Relaxed point defects in Ge5As6O25 (R-3)

Each is one defect in a periodic cell, named by the atoms that it adds and removes. Nearby atoms may have rearranged, and its site needn't be the most stable one. Unless it was free, the lattice is the bulk crystal's, which may come from another functional.

One O vacancy (As18Ge15O74), relaxed in r2SCAN:
107
Lattice="-4.1107 -2.3733 -8.6738 12.332 7.1199 0 16.4426 -4.7466 8.6738" pbc="T T T"
O 8.409 3.19 -7.646
O 5.134 1.146 -6.721
As 1.814 -2.211 -6.29
As 5.359 -0.5 -6.256
As 9.204 2.717 -6.259
O 1.056 -0.777 -5.84
O 6.888 -0.737 -5.658
O 8.218 1.505 -5.689
O 2.667 -3.062 -5.113
O 4.117 -0.814 -5.144
O 9.592 3.911 -5.129
Ge 8.214 0.013 -4.617
Ge 0.195 0.078 -4.49
O 12.375 2.352 -4.355
O 4.103 2.318 -4.319
Ge 4.11 -2.379 -4.054
O -0.103 -1.547 -3.659
O 8.179 -1.533 -3.51
O 1.552 0.743 -3.498
O 9.594 0.745 -3.525
O 6.907 0.847 -3.506
O 15.11 0.797 -3.514
O 4.103 -3.889 -2.997
O 5.415 -1.63 -2.99
O 11.029 -1.619 -2.962
O 8.261 3.282 -2.99
O 2.84 -1.63 -2.944
Ge 8.191 -4.757 -2.638
Ge 4.16 2.401 -2.61
Ge 12.337 2.376 -2.642
As 6.951 -1.85 -2.396
As 10.461 -0.164 -2.395
As 15.465 2.019 -2.402
As 7.282 2.077 -2.407
As 11.072 5.302 -2.416
As 2.381 -0.169 -2.311
O 9.797 -4.512 -1.957
O 5.745 2.731 -1.956
O 13.925 2.657 -1.955
O 11.324 3.65 -1.995
O 7.199 -3.492 -1.929
O 3.682 0.863 -1.886
O 11.768 0.872 -1.944
O 19.965 0.861 -1.928
O 12.197 -5.524 -0.996
O 15.156 -0.951 -1.016
O 6.94 -0.907 -1.019
O 17.854 -0.65 -1.013
O 1.488 -0.611 -0.994
O 9.651 -0.614 -1.008
O 8.049 1.588 -1.007
O 16.251 1.551 -1.007
O 11.166 6.232 -1.049
Ge 8.207 0.018 0.004
Ge 16.416 -0.022 0.005
Ge 12.397 -7.063 0.078
O 16.591 -1.61 1.022
O 8.345 -1.543 1.03
O 14.982 0.598 1.03
O 23.191 0.606 0.991
O 6.755 0.657 1.028
O 9.464 0.942 1.035
O 17.692 0.883 1.032
O 13.636 -6.194 1.084
O 13.311 -3.655 1.917
O 10.703 -2.643 1.932
O 4.654 -0.899 1.908
O 17.479 3.475 1.921
O 14.843 4.425 1.948
O 18.951 -2.678 1.985
O 12.836 -0.858 1.977
O 21.088 -0.827 1.988
As 9.173 -2.035 2.394
As 17.404 -2.047 2.405
As 14.152 0.153 2.409
As 22.435 0.188 2.413
As 17.711 1.834 2.401
As 13.843 -5.271 2.531
Ge 12.323 -2.434 2.602
Ge 20.554 -2.354 2.642
Ge 16.437 4.705 2.607
O 16.435 -3.276 3.027
O 13.61 1.617 2.982
O 19.25 1.61 2.981
O 21.851 1.636 2.985
O 20.524 3.885 3
O 9.504 -0.804 3.508
O 17.742 -0.832 3.524
O 15.054 -0.74 3.533
O 23.296 -0.745 3.529
O 24.719 1.508 3.483
O 16.48 1.551 3.526
Ge 20.547 2.368 4.053
O 12.278 -2.358 4.33
Ge 16.417 0.003 4.619
Ge 24.675 0.05 4.594
O 20.498 0.804 5.149
O 15.219 -3.959 5.177
O 21.899 3.102 5.166
O 16.431 -1.506 5.679
O 17.732 0.735 5.685
O 23.368 0.745 5.712
O 25.973 0.79 5.705
As 15.475 -2.705 6.31
As 19.268 0.502 6.268
As 22.783 2.187 6.281
O 19.507 -1.149 6.722
